Relaxed structures from a DFT study of S substituting for Si at the coincidence interface of C54 TiSi2(001) with Ru(0001)

They can include metastable forms and reference structures, such as a clean host or a free molecule. Learned potentials proposed many of the starting structures, and made any amorphous part.

A periodic cell (Ru48SSi55Ti28), relaxed in r2SCAN with the first 24 atoms held:
132
Lattice="9.5153 0 0 4.7153 8.2648 0 -1.969 -2.0813 23.2306" pbc="T T T"
Ru 2.445 -1.379 18.909
Ru 7.202 -1.379 18.909
Ru 4.803 2.753 18.909
Ru 9.56 2.753 18.909
Ru 0.071 0.02 18.952
Ru 4.828 0.02 18.952
Ru 2.451 1.391 18.99
Ru 7.209 1.391 18.99
Ru 2.429 4.152 18.952
Ru 7.186 4.152 18.952
Ru 4.808 5.523 18.99
Ru 9.566 5.523 18.99
Si -0.658 -1.303 20.881
Si 4.1 -1.303 20.881
Si 1.756 -0.006 20.886
Si 6.514 -0.006 20.886
Si 1.7 2.829 20.881
Si 6.458 2.829 20.881
Si 4.114 4.127 20.886
Si 8.872 4.127 20.886
Ti 4.128 1.396 21.057
Ti 8.885 1.396 21.057
Ti 6.485 5.529 21.057
Ti 11.243 5.529 21.057
Si 0.181 0.105 2.029
Si 4.939 0.108 2.027
Ti 2.595 1.5 2.038
Ti 7.357 1.499 2.033
Si 4.998 2.903 2.026
Si 9.769 2.898 2.032
Si 2.539 4.236 2.026
Si 7.294 4.241 2.02
Ti 4.949 5.636 2.041
Ti 9.709 5.633 2.037
Si 7.365 7.033 2.033
Si 12.124 7.031 2.035
Si 6.131 2.211 4.124
Si 3.817 0.839 4.165
Si 8.581 0.833 4.172
Si 1.367 2.174 4.163
Ti 3.768 3.579 4.171
Ti 8.529 3.574 4.157
Si 6.175 4.968 4.159
Si 10.939 4.962 4.156
Si 3.726 6.319 4.18
Si 8.484 6.312 4.16
Ti 6.132 7.708 4.167
Ti 10.887 7.702 4.165
Si 6.145 0.903 6.209
Ti 3.798 -0.551 6.289
Ti 8.521 -0.546 6.348
Si 1.435 0.848 6.301
Si 3.716 2.171 6.307
Si 8.497 2.196 6.277
Ti 6.139 3.569 6.283
Ti 10.911 3.572 6.29
Si 3.796 4.991 6.308
Si 8.562 4.979 6.295
Si 6.112 6.291 6.287
Si 10.817 6.261 6.279
Si 2.568 0.086 8.419
S 7.285 0.085 8.363
Ti 5.007 1.472 8.438
Si 2.595 2.909 8.428
Si 7.377 3.016 8.437
Si 4.914 4.198 8.418
Si 9.697 4.195 8.421
Si 5.07 7.005 8.431
Si 9.654 6.999 8.417
Ti 9.667 1.455 8.458
Ti 7.325 5.623 8.462
Ti 12.089 5.712 8.468
Ti 7.286 1.411 10.404
Ti 2.522 1.497 10.505
Ti 4.861 5.607 10.508
Ti 9.621 5.618 10.503
Si 0.157 0.098 10.703
Si 4.859 0.109 10.678
Si 4.935 2.765 10.667
Si 9.649 2.782 10.681
Si 2.46 4.213 10.663
Si 7.238 4.243 10.691
Si 7.263 6.934 10.682
Si 12.005 6.783 10.8
Ru 6.434 0.016 12.542
Ru 1.681 0.007 12.584
Ru 8.763 1.379 12.635
Ru 1.651 2.745 12.617
Ru 6.427 2.739 12.588
Ru 4.023 4.132 12.553
Ru 8.787 4.14 12.582
Ru 4.033 6.879 12.636
Ru 8.77 6.878 12.613
Ru 4.021 1.371 12.651
Ru 6.377 5.509 12.66
Ru 11.127 5.475 12.684
Ru 4.836 0.005 14.748
Ru 2.44 1.378 14.729
Ru 7.195 1.376 14.719
Ru 9.57 2.747 14.747
Ru 4.82 2.755 14.736
Ru 7.189 4.132 14.746
Ru 4.796 5.504 14.729
Ru 9.544 5.513 14.738
Ru 11.927 6.887 14.746
Ru 0.075 0.015 14.752
Ru 2.441 4.126 14.757
Ru 7.172 6.884 14.753
Ru -0.713 -1.375 16.812
Ru 4.044 -1.373 16.817
Ru 1.663 0.005 16.814
Ru 6.423 0.007 16.81
Ru 4.023 1.379 16.835
Ru 8.774 1.379 16.838
Ru 1.644 2.755 16.815
Ru 6.403 2.753 16.811
Ru 4.024 4.134 16.813
Ru 8.777 4.134 16.812
Ru 6.378 5.507 16.838
Ru 11.136 5.507 16.838
Si 0.576 -1.964 23.143
Si 5.333 -1.966 23.142
Ti 2.999 -0.579 23.102
Ti 7.757 -0.58 23.102
Si 0.664 0.8 23.132
Si 5.423 0.802 23.132
Si 2.934 2.174 23.139
Si 7.691 2.169 23.141
Ti 5.357 3.555 23.101
Ti 10.115 3.553 23.102
Si 3.023 4.934 23.134
Si 7.78 4.933 23.133

A periodic cell (Ru48SSi55Ti28), relaxed in r2SCAN with the first 24 atoms held:
132
Lattice="9.5153 0 0 4.7153 8.2648 0 -1.969 -2.0813 23.2306" pbc="T T T"
Ru 2.445 -1.379 18.909
Ru 7.202 -1.379 18.909
Ru 4.803 2.753 18.909
Ru 9.56 2.753 18.909
Ru 0.071 0.02 18.952
Ru 4.828 0.02 18.952
Ru 2.451 1.391 18.99
Ru 7.209 1.391 18.99
Ru 2.429 4.152 18.952
Ru 7.186 4.152 18.952
Ru 4.808 5.523 18.99
Ru 9.566 5.523 18.99
Si -0.658 -1.303 20.881
Si 4.1 -1.303 20.881
Si 1.756 -0.006 20.886
Si 6.514 -0.006 20.886
Si 1.7 2.829 20.881
Si 6.458 2.829 20.881
Si 4.114 4.127 20.886
Si 8.872 4.127 20.886
Ti 4.128 1.396 21.057
Ti 8.885 1.396 21.057
Ti 6.485 5.529 21.057
Ti 11.243 5.529 21.057
Si 0.179 0.075 2.029
Si 4.939 0.073 2.027
Ti 2.596 1.471 2.039
Ti 7.356 1.468 2.042
Si 5.01 2.865 2.026
Si 9.766 2.87 2.032
Si 2.535 4.209 2.025
Si 7.307 4.203 2.02
Ti 4.95 5.604 2.032
Ti 9.71 5.603 2.038
Si 7.365 6.998 2.034
Si 12.123 7 2.035
Si 6.167 4.885 4.124
Si 3.814 0.784 4.162
Si 8.573 0.781 4.18
Si 1.358 2.134 4.157
Si 6.123 2.131 4.158
Ti 3.766 3.52 4.156
Ti 8.527 3.518 4.172
Si 10.93 4.923 4.163
Si 3.719 6.263 4.168
Si 8.482 6.26 4.166
Ti 6.124 7.659 4.164
Ti 10.88 7.653 4.168
Si 6.153 6.192 6.21
Si 1.478 0.832 6.279
Si 6.185 0.81 6.28
Si 3.735 2.116 6.299
Si 8.503 2.108 6.316
Ti 6.159 3.53 6.284
Ti 10.9 3.527 6.289
Si 3.801 4.897 6.268
Si 8.58 4.929 6.305
Si 10.861 6.249 6.302
Ti 13.285 7.643 6.345
Ti 8.495 7.651 6.293
Si 2.632 0.08 8.425
Si 7.216 0.077 8.413
Si 2.595 2.885 8.43
Si 7.38 2.885 8.43
Si 4.908 4.062 8.427
Si 9.698 4.176 8.42
Ti 12.143 5.625 8.443
S 4.978 6.996 8.361
Si 9.723 6.997 8.429
Ti 9.727 1.366 8.475
Ti 4.972 1.459 8.463
Ti 7.284 5.613 8.45
Ti 4.882 5.67 10.401
Ti 2.498 1.46 10.506
Ti 7.259 1.47 10.511
Ti 9.623 5.582 10.503
Si 4.866 0.094 10.681
Si 4.904 2.778 10.691
Si 9.66 2.816 10.665
Si 7.212 4.245 10.674
Si 2.493 4.258 10.665
Si 7.288 6.929 10.698
Si 11.998 6.917 10.691
Si 0.109 0.221 10.794
Ru 4.032 4.17 12.545
Ru 1.683 0.033 12.614
Ru 6.42 0.032 12.578
Ru 1.653 2.77 12.604
Ru 6.415 2.771 12.612
Ru 8.777 4.161 12.574
Ru 6.359 5.526 12.633
Ru 11.132 5.527 12.648
Ru 4.026 6.898 12.575
Ru 8.778 6.901 12.617
Ru 4.016 1.39 12.662
Ru 8.765 1.426 12.693
Ru 2.437 1.398 14.733
Ru 7.182 1.391 14.738
Ru 4.809 2.775 14.744
Ru 2.438 4.153 14.742
Ru 7.189 4.159 14.748
Ru 4.793 5.525 14.717
Ru 9.553 5.524 14.727
Ru 7.169 6.89 14.749
Ru 11.932 6.901 14.742
Ru 0.071 0.017 14.751
Ru 4.832 0.021 14.755
Ru 9.576 2.782 14.756
Ru -0.713 -1.37 16.811
Ru 4.042 -1.367 16.814
Ru 1.664 0.013 16.812
Ru 6.421 0.01 16.815
Ru 4.021 1.389 16.838
Ru 8.776 1.388 16.839
Ru 1.645 2.769 16.815
Ru 6.399 2.769 16.812
Ru 4.021 4.149 16.811
Ru 8.777 4.148 16.814
Ru 6.374 5.518 16.838
Ru 11.136 5.519 16.836
Si 0.57 -1.989 23.145
Si 5.326 -1.989 23.145
Ti 2.992 -0.606 23.101
Ti 7.75 -0.604 23.102
Si 0.658 0.776 23.133
Si 5.416 0.771 23.13
Si 2.927 2.143 23.143
Si 7.685 2.144 23.144
Ti 5.35 3.529 23.102
Ti 10.108 3.529 23.102
Si 3.017 4.911 23.132
Si 7.773 4.908 23.134

A periodic cell (Ru48SSi55Ti28), relaxed in r2SCAN with the first 24 atoms held:
132
Lattice="9.5153 0 0 4.7153 8.2648 0 -1.969 -2.0813 23.2306" pbc="T T T"
Ru 2.445 -1.379 18.909
Ru 7.202 -1.379 18.909
Ru 4.803 2.753 18.909
Ru 9.56 2.753 18.909
Ru 0.071 0.02 18.952
Ru 4.828 0.02 18.952
Ru 2.451 1.391 18.99
Ru 7.209 1.391 18.99
Ru 2.429 4.152 18.952
Ru 7.186 4.152 18.952
Ru 4.808 5.523 18.99
Ru 9.566 5.523 18.99
Si -0.658 -1.303 20.881
Si 4.1 -1.303 20.881
Si 1.756 -0.006 20.886
Si 6.514 -0.006 20.886
Si 1.7 2.829 20.881
Si 6.458 2.829 20.881
Si 4.114 4.127 20.886
Si 8.872 4.127 20.886
Ti 4.128 1.396 21.057
Ti 8.885 1.396 21.057
Ti 6.485 5.529 21.057
Ti 11.243 5.529 21.057
Si 0.197 0.107 2.021
Si 4.95 0.109 2.026
Ti 2.608 1.503 2.035
Ti 7.365 1.503 2.033
Si 5.021 2.9 2.031
Si 9.78 2.9 2.028
Si 2.55 4.24 2.026
Si 7.306 4.242 2.021
Ti 4.964 5.636 2.034
Ti 9.723 5.636 2.037
Si 7.38 7.034 2.031
Si 12.135 7.032 2.031
Si 8.59 0.825 4.149
Si 3.834 0.841 4.165
Si 1.388 2.185 4.157
Si 6.148 2.177 4.16
Ti 3.789 3.579 4.162
Ti 8.546 3.582 4.152
Si 6.191 4.98 4.155
Si 10.95 4.976 4.163
Si 3.744 6.32 4.162
Si 8.502 6.319 4.163
Ti 6.146 7.711 4.164
Ti 10.902 7.709 4.165
Si 8.56 2.16 6.249
Ti 8.569 -0.55 6.296
Ti 3.813 -0.549 6.292
Si 6.224 0.85 6.302
Si 1.463 0.858 6.288
Si 3.765 2.178 6.295
Ti 6.161 3.587 6.264
Ti 10.927 3.582 6.288
Si 3.81 4.998 6.284
Si 8.571 4.986 6.292
Si 6.123 6.307 6.304
Si 10.871 6.308 6.3
Si 7.419 2.835 8.269
Si 2.592 0.112 8.404
Si 2.635 2.947 8.43
Si 4.897 4.225 8.373
Si 9.709 4.228 8.402
Si 4.99 7.061 8.43
Si 9.752 7.066 8.432
Si 7.342 0.082 8.461
Ti 5.006 1.528 8.462
Ti 9.748 1.51 8.453
Ti 7.354 5.624 8.497
Ti 12.102 5.657 8.453
Ti 2.538 1.515 10.495
Ti 7.296 1.657 10.503
Ti 4.967 5.615 10.494
Ti 9.578 5.621 10.502
Si 0.106 0.134 10.684
Si 4.918 0.149 10.677
Si 4.855 2.761 10.707
Si 9.768 2.769 10.685
Si 2.488 4.286 10.67
S 7.25 4.346 10.664
Si 12.043 6.927 10.689
Si 7.298 7.122 10.651
Ru 6.439 0.016 12.548
Ru 8.773 4.125 12.534
Ru 1.658 0.026 12.589
Ru 1.663 2.752 12.642
Ru 4.028 4.141 12.555
Ru 6.4 5.509 12.647
Ru 11.121 5.505 12.648
Ru 4.02 6.876 12.601
Ru 8.764 6.893 12.615
Ru 4.011 1.367 12.677
Ru 8.767 1.375 12.655
Ru 6.37 2.726 12.683
Ru 2.43 1.38 14.743
Ru 7.191 1.373 14.74
Ru 9.565 2.764 14.737
Ru 4.8 5.512 14.717
Ru 9.543 5.5 14.72
Ru 7.165 6.882 14.738
Ru 11.929 6.883 14.738
Ru 0.065 0.002 14.753
Ru 4.837 -0.003 14.753
Ru 4.801 2.75 14.76
Ru 2.429 4.144 14.757
Ru 7.186 4.135 14.758
Ru -0.715 -1.38 16.812
Ru 4.043 -1.378 16.811
Ru 1.66 -0.001 16.812
Ru 6.421 -0.002 16.813
Ru 4.017 1.373 16.842
Ru 8.778 1.376 16.837
Ru 1.638 2.759 16.818
Ru 6.4 2.756 16.82
Ru 4.019 4.139 16.812
Ru 8.777 4.137 16.812
Ru 6.377 5.511 16.838
Ru 11.132 5.512 16.837
Si 0.581 -1.962 23.142
Si 5.339 -1.963 23.142
Ti 3.005 -0.577 23.101
Ti 7.761 -0.577 23.099
Si 0.67 0.803 23.131
Si 5.427 0.805 23.131
Si 2.939 2.169 23.143
Si 7.697 2.171 23.143
Ti 5.362 3.556 23.1
Ti 10.12 3.554 23.101
Si 3.027 4.935 23.131
Si 7.785 4.935 23.132

A periodic cell (Ru48SSi55Ti28), relaxed in r2SCAN with the first 24 atoms held:
132
Lattice="9.5153 0 0 4.7153 8.2648 0 -1.969 -2.0813 23.2306" pbc="T T T"
Ru 2.445 -1.379 18.909
Ru 7.202 -1.379 18.909
Ru 4.803 2.753 18.909
Ru 9.56 2.753 18.909
Ru 0.071 0.02 18.952
Ru 4.828 0.02 18.952
Ru 2.451 1.391 18.99
Ru 7.209 1.391 18.99
Ru 2.429 4.152 18.952
Ru 7.186 4.152 18.952
Ru 4.808 5.523 18.99
Ru 9.566 5.523 18.99
Si -0.658 -1.303 20.881
Si 4.1 -1.303 20.881
Si 1.756 -0.006 20.886
Si 6.514 -0.006 20.886
Si 1.7 2.829 20.881
Si 6.458 2.829 20.881
Si 4.114 4.127 20.886
Si 8.872 4.127 20.886
Ti 4.128 1.396 21.057
Ti 8.885 1.396 21.057
Ti 6.485 5.529 21.057
Ti 11.243 5.529 21.057
Si 0.185 0.099 2.026
Si 4.941 0.099 2.023
Ti 2.599 1.494 2.037
Ti 7.357 1.494 2.035
Si 5.008 2.893 2.029
Si 9.77 2.891 2.033
Si 2.542 4.23 2.028
Si 7.3 4.231 2.027
Ti 4.959 5.625 2.036
Ti 9.716 5.626 2.038
Si 7.371 7.024 2.033
Si 12.131 7.023 2.028
Si 3.82 0.824 4.159
Si 8.576 0.829 4.159
Si 1.376 2.168 4.165
Si 6.134 2.181 4.152
Ti 3.775 3.561 4.169
Ti 8.534 3.562 4.165
Si 6.181 4.956 4.166
Si 10.937 4.953 4.166
Si 3.731 6.292 4.158
Si 8.489 6.295 4.165
Ti 6.13 7.691 4.163
Ti 10.891 7.689 4.154
Si 1.453 0.836 6.29
Si 6.176 0.847 6.252
Si 3.749 2.153 6.296
Si 8.507 2.161 6.303
Ti 6.154 3.565 6.295
Ti 10.912 3.562 6.295
Si 3.802 4.973 6.309
Si 8.571 4.969 6.3
Si 6.112 6.283 6.296
Si 10.876 6.288 6.302
Ti 8.518 7.695 6.288
Ti 13.286 7.692 6.266
Si 7.319 0.161 8.276
Si 2.573 0.052 8.413
Si 2.623 2.896 8.416
Si 4.925 4.205 8.429
Si 9.683 4.201 8.424
Si 4.991 7.045 8.417
Si 9.724 7.042 8.404
Ti 4.986 1.492 8.452
Ti 9.736 1.486 8.458
Si 7.378 2.917 8.452
Ti 7.326 5.607 8.459
Ti 12.094 5.654 8.518
Ti 7.251 1.382 10.487
Ti 2.505 1.47 10.489
Ti 4.812 5.637 10.504
Ti 9.702 5.646 10.502
Si 0.196 0.156 10.675
Si 4.779 0.15 10.685
Si 4.91 2.783 10.684
Si 9.641 2.789 10.691
Si 2.471 4.086 10.676
Si 7.236 4.245 10.687
Si 7.267 6.901 10.685
S 12.001 6.831 10.755
Ru 1.677 0.012 12.594
Ru 6.395 0.028 12.584
Ru 8.768 1.373 12.644
Ru 1.647 2.732 12.634
Ru 6.425 2.747 12.589
Ru 4.025 4.137 12.574
Ru 8.785 4.157 12.565
Ru 6.36 5.51 12.649
Ru 4.019 6.897 12.615
Ru 8.771 6.886 12.612
Ru 4.006 1.381 12.676
Ru 11.143 5.479 12.654
Ru 0.074 0.004 14.741
Ru 4.837 0.01 14.745
Ru 2.433 1.377 14.743
Ru 7.189 1.378 14.725
Ru 4.819 2.762 14.748
Ru 7.19 4.14 14.743
Ru 4.79 5.519 14.726
Ru 9.557 5.51 14.722
Ru 9.562 2.757 14.751
Ru 2.431 4.136 14.751
Ru 7.17 6.882 14.752
Ru 11.924 6.889 14.752
Ru -0.715 -1.374 16.813
Ru 4.044 -1.374 16.814
Ru 1.659 0.002 16.815
Ru 6.422 0.008 16.815
Ru 4.022 1.38 16.84
Ru 8.776 1.381 16.837
Ru 1.641 2.76 16.815
Ru 6.403 2.759 16.812
Ru 4.023 4.138 16.813
Ru 8.777 4.141 16.811
Ru 6.376 5.51 16.837
Ru 11.134 5.511 16.838
Si 0.576 -1.97 23.143
Si 5.334 -1.971 23.142
Ti 2.999 -0.585 23.1
Ti 7.757 -0.585 23.102
Si 0.664 0.796 23.133
Si 5.422 0.796 23.133
Si 2.935 2.163 23.143
Si 7.692 2.162 23.145
Ti 5.357 3.547 23.102
Ti 10.115 3.546 23.101
Si 3.022 4.928 23.132
Si 7.78 4.927 23.132

A slab (Ru48SSi55Ti28), relaxed in r2SCAN with the first 24 atoms held:
132
Lattice="9.5153 0 0 4.7153 8.2648 0 0 0 34.15" pbc="T T F"
Ru 4.803 2.753 12.722
Ru 9.56 2.753 12.722
Ru 7.16 6.886 12.722
Ru 11.917 6.886 12.722
Ru 0.071 0.02 12.765
Ru 4.828 0.02 12.765
Ru 2.451 1.391 12.802
Ru 7.209 1.391 12.802
Ru 2.429 4.152 12.765
Ru 7.186 4.152 12.765
Ru 4.808 5.523 12.802
Ru 9.566 5.523 12.802
Si 1.7 2.829 14.694
Si 6.458 2.829 14.694
Si 4.114 4.127 14.698
Si 8.872 4.127 14.698
Si 4.057 6.962 14.694
Si 8.815 6.962 14.694
Si 6.471 8.259 14.698
Si 11.229 8.259 14.698
Ti 4.128 1.396 14.869
Ti 8.885 1.396 14.869
Ti 6.485 5.529 14.869
Ti 11.243 5.529 14.869
Ru 1.663 0.003 6.504
Ru 6.421 0.004 6.504
Ru 4.032 1.383 6.506
Ru 8.79 1.383 6.506
Ru 1.649 2.764 6.504
Ru 6.407 2.764 6.504
Ru 4.021 4.136 6.504
Ru 8.778 4.136 6.504
Ru 6.39 5.515 6.506
Ru 11.147 5.515 6.506
Ru 4.007 6.897 6.504
Ru 8.765 6.897 6.504
Ru 0.073 0.011 8.525
Ru 4.831 0.011 8.526
Ru 2.445 1.387 8.525
Ru 7.203 1.387 8.525
Ru 4.816 2.761 8.523
Ru 9.574 2.761 8.523
Ru 2.431 4.144 8.526
Ru 7.188 4.144 8.525
Ru 4.803 5.519 8.525
Ru 9.561 5.519 8.525
Ru 7.174 6.894 8.523
Ru 11.931 6.894 8.523
Ru 1.664 0.004 10.62
Ru 6.421 0.004 10.62
Ru 4.026 1.385 10.639
Ru 8.784 1.385 10.638
Ru 1.639 2.765 10.62
Ru 6.396 2.765 10.62
Ru 4.022 4.136 10.619
Ru 8.779 4.136 10.619
Ru 6.384 5.517 10.639
Ru 11.141 5.517 10.639
Ru 3.996 6.897 10.619
Ru 8.754 6.897 10.62
Si 0.667 0.802 16.946
Si 5.425 0.802 16.948
Ti 5.36 3.553 16.915
Ti 10.117 3.553 16.916
Si 3.024 4.933 16.948
Si 7.781 4.932 16.947
Ti 7.717 7.686 16.916
Ti 12.474 7.685 16.917
Si 2.936 2.168 16.958
Si 7.694 2.168 16.959
Si 5.292 6.297 16.959
Si 10.051 6.297 16.957
Si 3.045 0.812 19.08
Si 7.8 0.813 19.079
Si 5.334 2.155 19.073
Si 10.09 2.156 19.075
Ti 2.992 3.549 19.09
Ti 7.75 3.55 19.09
Si 5.407 4.946 19.081
Si 10.168 4.944 19.082
Si 7.695 6.29 19.072
Si 12.451 6.29 19.078
Ti 5.348 7.683 19.081
Ti 10.107 7.679 19.081
Si 4.172 0.09 21.205
Si 8.924 0.1 21.203
Ti 1.813 1.493 21.212
Ti 6.567 1.488 21.215
Si 4.22 2.885 21.22
Si 8.979 2.882 21.222
Si 6.518 4.211 21.222
Si 11.277 4.217 21.225
Ti 4.167 5.606 21.217
Ti 8.923 5.609 21.209
Si 6.564 7.001 21.202
Si 11.323 7.008 21.212
Si 1.794 0.086 23.312
Si 6.52 0.102 23.341
Ti 4.177 1.488 23.33
Ti 8.919 1.482 23.344
Ti 6.564 5.614 23.331
Ti 11.321 5.62 23.346
Si 4.182 7.015 23.306
Si 8.945 7.012 23.318
Si 1.837 2.889 23.374
Si 6.585 2.89 23.38
Si 4.161 4.201 23.387
Si 8.902 4.207 23.363
Si 0.656 0.811 25.419
Si 5.392 0.828 25.448
Si 5.314 6.286 25.416
Ti 7.704 7.664 25.448
Ti 12.506 7.673 25.433
Si 2.996 2.127 25.523
Si 7.703 2.1 25.545
Ti 10.136 3.587 25.547
Si 3.022 4.971 25.52
Si 7.768 4.957 25.498
Si 10.092 6.351 25.452
Ti 5.381 3.545 25.598
Si 10.134 1.973 27.549
Ti 5.411 7.713 27.542
Si 3.061 0.822 27.615
Ti 7.815 3.512 27.595
Ti 2.913 3.551 27.613
Si 10.235 5.243 27.628
Si 5.632 5.286 27.592
Si 7.869 6.284 27.621
Si 12.577 6.341 27.628
Ti 10.142 7.803 27.567
Si 7.873 0.72 27.698
S 5.35 3.278 28.264

A slab (Ru48SSi55Ti28), relaxed in r2SCAN with the first 24 atoms held:
132
Lattice="9.5153 0 0 4.7153 8.2648 0 0 0 34.15" pbc="T T F"
Ru 4.803 2.753 12.722
Ru 9.56 2.753 12.722
Ru 7.16 6.886 12.722
Ru 11.917 6.886 12.722
Ru 0.071 0.02 12.765
Ru 4.828 0.02 12.765
Ru 2.451 1.391 12.802
Ru 7.209 1.391 12.802
Ru 2.429 4.152 12.765
Ru 7.186 4.152 12.765
Ru 4.808 5.523 12.802
Ru 9.566 5.523 12.802
Si 1.7 2.829 14.694
Si 6.458 2.829 14.694
Si 4.114 4.127 14.698
Si 8.872 4.127 14.698
Si 4.057 6.962 14.694
Si 8.815 6.962 14.694
Si 6.471 8.259 14.698
Si 11.229 8.259 14.698
Ti 4.128 1.396 14.869
Ti 8.885 1.396 14.869
Ti 6.485 5.529 14.869
Ti 11.243 5.529 14.869
Ru 1.663 0.004 6.504
Ru 6.421 0.003 6.504
Ru 4.032 1.383 6.506
Ru 8.79 1.383 6.506
Ru 1.649 2.764 6.504
Ru 6.407 2.764 6.504
Ru 4.021 4.136 6.504
Ru 8.778 4.136 6.504
Ru 6.39 5.515 6.506
Ru 11.147 5.515 6.506
Ru 4.007 6.897 6.504
Ru 8.765 6.897 6.504
Ru 0.073 0.011 8.525
Ru 4.831 0.011 8.525
Ru 2.446 1.387 8.524
Ru 7.203 1.387 8.524
Ru 4.816 2.761 8.523
Ru 9.574 2.761 8.522
Ru 2.431 4.144 8.525
Ru 7.188 4.144 8.525
Ru 4.803 5.519 8.524
Ru 9.561 5.519 8.525
Ru 7.174 6.893 8.523
Ru 11.931 6.893 8.523
Ru 1.664 0.004 10.619
Ru 6.421 0.004 10.619
Ru 4.026 1.385 10.639
Ru 8.784 1.385 10.639
Ru 1.638 2.765 10.619
Ru 6.396 2.765 10.62
Ru 4.021 4.136 10.619
Ru 8.779 4.136 10.619
Ru 6.384 5.517 10.639
Ru 11.142 5.517 10.639
Ru 3.996 6.897 10.62
Ru 8.754 6.897 10.62
Si 0.667 0.799 16.946
Si 5.424 0.799 16.947
Ti 5.36 3.552 16.916
Ti 10.117 3.551 16.915
Si 3.024 4.932 16.947
Si 7.782 4.932 16.946
Ti 7.717 7.684 16.915
Ti 12.475 7.683 16.916
Si 2.935 2.165 16.957
Si 7.693 2.163 16.958
Si 5.294 6.298 16.957
Si 10.051 6.298 16.958
Si 3.048 0.811 19.08
Si 7.808 0.809 19.084
Si 5.338 2.154 19.074
Si 10.094 2.155 19.075
Ti 2.992 3.547 19.084
Ti 7.751 3.546 19.081
Si 5.404 4.943 19.081
Si 10.163 4.942 19.079
Si 7.694 6.286 19.07
Si 12.449 6.286 19.077
Ti 5.35 7.68 19.085
Ti 10.109 7.68 19.087
Si 4.167 0.082 21.213
Si 8.925 0.083 21.22
Ti 1.811 1.479 21.215
Ti 6.567 1.475 21.215
Si 4.212 2.87 21.209
Si 8.971 2.874 21.209
Si 6.527 4.213 21.207
Si 11.281 4.221 21.212
Ti 4.17 5.618 21.217
Ti 8.926 5.613 21.207
Si 6.574 7.012 21.209
Si 11.334 7.007 21.221
Ti 4.203 1.471 23.333
Ti 8.947 1.491 23.337
Si 1.839 2.877 23.335
Si 6.584 2.882 23.341
Si 4.157 4.206 23.331
Si 8.882 4.22 23.342
Ti 6.543 5.62 23.319
Ti 11.286 5.607 23.35
Si 8.947 7.009 23.348
Si 1.799 0.072 23.355
Si 6.558 0.075 23.362
Si 4.185 7.016 23.368
Si 3.015 4.925 25.438
Si 7.756 4.968 25.433
Si 0.641 0.83 25.462
Si 5.416 0.789 25.483
Si 2.993 2.111 25.461
Si 7.734 2.227 25.477
Ti 5.351 3.543 25.497
Ti 10.142 3.545 25.469
Si 5.372 6.287 25.496
Si 10.058 6.255 25.522
Ti 7.728 7.656 25.514
Ti 12.504 7.715 25.552
Ti 3.138 3.501 27.55
Si 3.047 0.861 27.575
Si 7.805 1.104 27.637
Si 5.408 1.998 27.581
Si 10.223 2.096 27.561
Ti 7.802 3.765 27.584
Si 10.485 4.905 27.583
Si 5.505 5.106 27.597
Si 12.637 6.094 27.569
Ti 10.129 7.625 27.619
Ti 5.257 7.744 27.581
S 9 5.595 28.928
